Relaxed structures: Cmc21 Ge2ON2(010) on R-3c IrF3(10-11)

1 cell of Ge2ON2(010) on 2 of IrF3(10-11), with [001] along [1-210]; the film is strained by +2.1% and −4.3% in the plane and −0.3% along its normal. The learned potential PET-MAD placed the film on the substrate, for up to three pairs of terminations. DFT then relaxed up to 6 Å on each side of the interface, with the rest of the substrate held and the rest of the film rigid, and the same atoms of each slab alone.

The interface (54 F, 28 Ge, 18 Ir, 28 N and 14 O atoms), relaxed in r2SCAN+rVV10:
142
Lattice="4.8882 0 0 0 9.4981 0 0 0 51.84" pbc="T T F"
F 1.586 3.015 6.646
F 3.879 5.101 7.516
F 1.505 0.589 7.645
Ir 0.393 2.334 7.891
F 3.298 7.978 8.114
F 1.369 5.312 8.509
F 4.075 1.026 8.848
Ir 4.777 4.269 8.905
Ir 2.486 9.297 9.186
F 3.019 3.438 9.451
F 0.909 8.106 9.496
F 4.139 5.947 10.17
F 1.548 1.189 10.332
F 0.726 3.776 10.709
F 3.306 8.57 10.858
Ir 2.383 2.75 11.217
Ir 0.044 7.452 11.191
F 4.055 1.671 11.543
F 1.687 6.352 11.499
F 3.281 4.253 12.191
F 0.879 8.956 12.242
F 1.655 2.071 12.938
F 4.099 6.82 12.938
Ir 0 0.976 13.233
Ir 2.444 5.725 13.233
F 0.789 4.629 13.528
F 3.234 9.378 13.528
F 4.023 2.477 14.243
F 1.579 7.226 14.243
F 0.789 0.325 14.959
F 3.234 5.074 14.959
Ir 0 3.979 15.254
Ir 2.444 8.728 15.254
F 1.655 2.884 15.549
F 4.099 7.633 15.549
F 3.309 0.732 16.264
F 0.865 5.481 16.264
F 4.099 3.329 16.98
F 1.655 8.078 16.98
Ir 2.444 2.233 17.275
Ir 0 6.982 17.275
F 0.789 1.138 17.57
F 3.234 5.887 17.57
F 1.579 3.735 18.285
F 4.023 8.484 18.285
F 3.234 1.583 19.001
F 0.789 6.332 19.001
Ir 0 0.488 19.296
Ir 2.444 5.237 19.296
F 4.099 4.141 19.591
F 1.655 8.89 19.591
F 3.303 6.779 20.246
F 0.858 1.952 20.368
F 1.639 4.596 21.023
F 4.116 9.319 21.016
Ir 4.875 3.494 21.307
Ir 2.457 8.236 21.342
F 3.25 2.349 21.588
F 0.783 7.207 21.689
F 4.048 5.115 22.152
F 1.585 0.133 22.479
F 0.788 2.869 23.022
F 3.248 7.542 23.056
Ir 2.428 1.721 23.336
Ir 0.017 6.43 23.384
F 3.965 0.695 23.696
F 1.615 5.348 23.758
F 3.22 3.35 24.11
F 4.193 5.458 24.919
F 0.873 7.587 24.877
F 1.605 1.248 24.985
Ir 2.322 4.5 25.494
Ge 0.429 3.718 26.617
N 3.494 7.356 26.564
N 3.473 3.626 26.74
Ge 0.342 7.21 26.656
O 1.138 5.551 26.814
O 3.378 0.742 27.347
Ge 2.918 8.558 27.738
Ge 2.815 2.295 27.869
N 1.125 8.309 27.891
N 1.045 2.678 27.983
N 3.487 2.638 29.531
N 3.525 8.362 29.481
Ge 0.418 8.612 29.575
Ge 0.372 2.352 29.662
O 0.892 0.735 30.103
O 3.3 5.51 30.135
Ge 2.833 3.901 30.668
Ge 2.858 7.145 30.651
N 1.061 3.588 30.82
N 1.08 7.423 30.807
N 3.519 3.602 32.33
N 3.517 7.438 32.331
Ge 0.402 3.904 32.493
Ge 0.401 7.138 32.493
O 3.319 0.772 33.004
O 0.874 5.521 33.011
Ge 2.844 2.389 33.521
Ge 2.847 8.653 33.521
N 1.073 2.687 33.683
N 1.075 8.354 33.682
N 3.517 2.689 35.196
N 3.519 8.351 35.195
Ge 0.401 2.389 35.358
Ge 0.402 8.653 35.358
O 0.874 0.772 35.876
O 3.319 5.521 35.87
Ge 2.847 3.904 36.386
Ge 2.844 7.138 36.386
N 1.075 3.605 36.547
N 1.073 7.436 36.548
N 3.519 3.602 38.06
N 3.517 7.438 38.062
Ge 0.402 3.904 38.224
Ge 0.401 7.138 38.223
O 3.319 0.772 38.735
O 0.874 5.521 38.741
Ge 2.844 2.389 39.251
Ge 2.847 8.653 39.252
N 1.073 2.687 39.413
N 1.075 8.354 39.413
N 3.518 2.691 40.922
N 3.518 8.354 40.923
Ge 0.405 2.404 41.091
Ge 0.406 8.639 41.09
O 0.842 0.772 41.621
O 3.331 5.522 41.641
Ge 2.837 3.904 42.107
Ge 2.837 7.14 42.107
N 1.063 3.635 42.265
N 1.063 7.409 42.265
N 3.539 3.487 43.763
N 3.537 7.557 43.764
Ge 0.421 3.849 44.003
Ge 0.42 7.196 44.003
O 0.712 5.523 44.459
Ge 2.632 2.319 44.787
Ge 2.631 8.731 44.782
O 3.417 0.775 45.058
N 1 2.629 45.198
N 1.001 8.416 45.196

The strained slab of Cmc21 Ge2ON2(010) alone (28 Ge, 28 N and 14 O atoms), relaxed in r2SCAN+rVV10:
70
Lattice="4.8882 0 0 0 9.4981 0 0 0 32" pbc="T T F"
N 3.45 3.643 6.651
N 3.45 7.388 6.652
O 0.984 5.516 6.822
Ge 0.188 3.976 7.083
Ge 0.188 7.057 7.082
O 3.188 0.766 7.401
Ge 2.871 2.434 7.864
Ge 2.871 8.598 7.864
N 1.105 2.808 8.109
N 1.105 8.223 8.109
N 3.516 2.657 9.601
N 3.515 8.374 9.602
Ge 0.401 2.386 9.761
Ge 0.401 8.644 9.761
O 0.914 0.766 10.207
O 3.304 5.515 10.251
Ge 2.858 3.884 10.779
Ge 2.857 7.146 10.779
N 1.081 7.434 10.95
N 1.082 3.596 10.95
N 3.527 3.595 12.458
N 3.526 7.432 12.459
Ge 0.41 3.898 12.621
Ge 0.409 7.131 12.621
O 3.327 0.766 13.133
O 0.882 5.515 13.139
Ge 2.853 2.382 13.649
Ge 2.855 8.647 13.649
N 1.081 2.681 13.811
N 1.083 8.348 13.81
N 3.526 2.683 15.324
N 3.527 8.345 15.323
Ge 0.409 2.382 15.486
Ge 0.41 8.647 15.486
O 0.882 0.766 16.004
O 3.327 5.515 15.998
Ge 2.855 3.898 16.515
Ge 2.853 7.131 16.514
N 1.083 3.599 16.675
N 1.081 7.43 16.676
N 3.527 3.595 18.188
N 3.526 7.432 18.19
Ge 0.41 3.898 18.352
Ge 0.409 7.131 18.351
O 3.327 0.766 18.863
O 0.882 5.515 18.869
Ge 2.853 2.382 19.379
Ge 2.855 8.647 19.38
N 1.081 2.681 19.541
N 1.083 8.348 19.541
N 3.526 2.685 21.051
N 3.526 8.348 21.051
Ge 0.413 2.397 21.219
Ge 0.414 8.632 21.218
O 0.85 0.765 21.75
O 3.339 5.516 21.769
Ge 2.846 3.897 22.235
Ge 2.845 7.134 22.235
N 1.071 3.629 22.393
N 1.071 7.402 22.393
N 3.547 3.481 23.891
N 3.545 7.55 23.892
Ge 0.429 3.843 24.132
Ge 0.428 7.19 24.131
O 0.72 5.516 24.587
Ge 2.64 2.313 24.915
Ge 2.639 8.724 24.91
O 3.426 0.768 25.187
N 1.008 2.623 25.326
N 1.009 8.409 25.325

The interface (54 F, 28 Ge, 18 Ir, 28 N and 14 O atoms), relaxed in r2SCAN+rVV10:
142
Lattice="4.8882 0 0 0 9.4981 0 0 0 53.76" pbc="T T F"
F 1.586 3.015 7.072
F 3.879 5.101 7.941
F 1.505 0.589 8.071
Ir 0.393 2.334 8.317
F 3.298 7.978 8.54
F 1.369 5.312 8.935
F 4.075 1.026 9.274
Ir 4.777 4.269 9.331
Ir 2.486 9.297 9.612
F 3.019 3.438 9.877
F 0.909 8.106 9.922
F 4.139 5.947 10.596
F 1.548 1.189 10.758
F 0.726 3.776 11.135
F 3.306 8.57 11.284
Ir 2.383 2.75 11.643
Ir 0.044 7.452 11.617
F 1.687 6.352 11.925
F 4.055 1.671 11.969
F 3.281 4.253 12.616
F 0.879 8.956 12.668
F 1.655 2.071 13.364
F 4.099 6.82 13.364
Ir 0 0.976 13.659
Ir 2.444 5.725 13.659
F 0.789 4.629 13.954
F 3.234 9.378 13.954
F 4.023 2.477 14.669
F 1.579 7.226 14.669
F 0.789 0.325 15.385
F 3.234 5.074 15.385
Ir 0 3.979 15.68
Ir 2.444 8.728 15.68
F 1.655 2.884 15.975
F 4.099 7.633 15.975
F 3.309 0.732 16.69
F 0.865 5.481 16.69
F 4.099 3.329 17.406
F 1.655 8.078 17.406
Ir 2.444 2.233 17.701
Ir 0 6.982 17.701
F 0.789 1.138 17.996
F 3.234 5.887 17.996
F 1.579 3.735 18.711
F 4.023 8.484 18.711
F 3.234 1.583 19.427
F 0.789 6.332 19.427
Ir 0 0.488 19.722
Ir 2.444 5.237 19.722
F 4.099 4.141 20.017
F 1.655 8.89 20.017
F 3.3 6.768 20.693
F 0.86 1.962 20.78
F 1.645 4.596 21.448
F 4.105 9.325 21.441
Ir 4.885 3.493 21.741
Ir 2.443 8.244 21.76
F 3.257 2.364 22.051
F 0.768 7.218 22.102
F 4.045 5.097 22.615
F 1.563 0.18 22.832
F 0.818 2.864 23.454
F 3.2 7.565 23.492
Ir 2.446 1.689 23.788
Ir 4.861 6.476 23.802
F 3.979 0.649 24.119
F 1.542 5.33 24.146
F 3.292 3.218 24.725
F 4.084 5.549 25.325
F 0.697 7.753 25.288
F 1.628 1.142 25.398
Ir 2.271 4.518 25.874
O 1.176 5.757 27.043
Ge 0.3 7.357 27.099
Ge 0.352 4.032 27.16
N 3.453 7.476 27.179
N 3.388 4.023 27.339
N 1.087 7.884 28.641
N 0.937 3.774 28.861
Ge 2.826 7.394 28.857
Ge 2.699 4.189 29.083
O 0.784 1.018 29.516
O 3 5.802 29.678
Ge 0.343 8.88 29.967
Ge 0.278 2.591 30.056
N 3.469 8.574 30.128
N 3.4 2.917 30.182
N 1.01 8.533 31.638
N 0.973 2.886 31.708
Ge 2.78 8.851 31.802
Ge 2.743 2.596 31.859
O 0.786 5.735 32.344
O 3.23 0.986 32.351
Ge 0.314 4.118 32.861
Ge 0.312 7.351 32.861
N 3.43 3.819 33.022
N 3.429 7.65 33.022
N 0.987 3.816 34.535
N 0.985 7.652 34.536
Ge 2.758 4.118 34.698
Ge 2.757 7.351 34.698
O 0.786 0.986 35.209
O 3.23 5.735 35.216
Ge 0.312 2.602 35.726
Ge 0.314 8.867 35.726
N 3.429 2.901 35.888
N 3.43 8.568 35.887
N 0.985 2.903 37.401
N 0.987 8.565 37.4
Ge 2.757 2.602 37.563
Ge 2.758 8.867 37.563
O 3.23 0.986 38.081
O 0.786 5.735 38.075
Ge 0.314 4.118 38.592
Ge 0.312 7.351 38.591
N 3.43 3.819 38.752
N 3.429 7.65 38.753
N 0.987 3.816 40.265
N 0.985 7.652 40.266
Ge 2.758 4.118 40.429
Ge 2.757 7.351 40.428
O 0.786 0.986 40.94
O 3.23 5.735 40.946
Ge 0.319 2.605 41.453
Ge 0.319 8.865 41.452
N 3.433 2.894 41.606
N 3.433 8.578 41.603
N 0.988 2.898 43.127
N 0.988 8.575 43.126
Ge 2.752 2.587 43.266
Ge 2.752 8.883 43.265
O 0.662 5.737 43.661
O 3.218 0.986 43.805
Ge 0.354 4.118 44.345
Ge 0.353 7.356 44.345
N 3.461 3.784 44.469
N 3.459 7.685 44.465
Ge 2.595 4.316 45.922
Ge 2.594 7.159 45.921
N 0.933 3.912 46.055
N 0.931 7.556 46.056
O 3.345 5.738 46.675

The strained slab of Cmc21 Ge2ON2(010) alone (28 Ge, 28 N and 14 O atoms), relaxed in r2SCAN+rVV10:
70
Lattice="4.8882 0 0 0 9.4981 0 0 0 33.6" pbc="T T F"
O 0.938 5.75 6.797
N 3.378 3.932 7.371
N 3.377 7.565 7.371
Ge 0.16 4.325 7.507
Ge 0.16 7.176 7.507
N 1.034 3.785 8.961
N 1.033 7.713 8.962
Ge 2.812 4.129 9.084
Ge 2.811 7.37 9.085
O 0.814 1 9.643
O 3.095 5.749 9.773
Ge 0.329 2.6 10.172
Ge 0.329 8.899 10.172
N 3.453 2.913 10.311
N 3.452 8.585 10.312
N 1.009 2.915 11.832
N 1.008 8.583 11.833
Ge 2.783 2.62 11.987
Ge 2.782 8.877 11.988
O 3.249 1 12.506
O 0.806 5.749 12.499
Ge 0.333 4.132 13.016
Ge 0.331 7.365 13.016
N 3.45 3.833 13.177
N 3.448 7.664 13.178
N 1.006 3.829 14.69
N 1.004 7.665 14.691
Ge 2.777 4.132 14.853
Ge 2.776 7.365 14.853
O 0.806 1 15.365
O 3.249 5.749 15.371
Ge 0.331 2.616 15.881
Ge 0.333 8.881 15.882
N 3.448 2.915 16.043
N 3.45 8.582 16.042
N 1.004 2.916 17.556
N 1.006 8.578 17.555
Ge 2.776 2.616 17.718
Ge 2.777 8.881 17.719
O 3.249 1 18.236
O 0.806 5.749 18.23
Ge 0.333 4.132 18.747
Ge 0.331 7.365 18.746
N 3.45 3.833 18.908
N 3.448 7.664 18.908
N 1.006 3.829 20.421
N 1.004 7.665 20.422
Ge 2.777 4.132 20.584
Ge 2.776 7.365 20.584
O 0.806 1 21.095
O 3.249 5.749 21.102
Ge 0.338 2.619 21.608
Ge 0.338 8.878 21.608
N 3.452 2.908 21.762
N 3.452 8.592 21.759
N 1.007 2.912 23.282
N 1.007 8.589 23.282
Ge 2.771 2.6 23.421
Ge 2.772 8.897 23.42
O 0.681 5.751 23.817
O 3.237 1 23.96
Ge 0.373 4.132 24.5
Ge 0.372 7.37 24.5
N 3.48 3.798 24.625
N 3.478 7.699 24.621
Ge 2.615 4.329 26.078
Ge 2.614 7.173 26.076
N 0.953 3.926 26.21
N 0.95 7.57 26.211
O 3.364 5.752 26.83
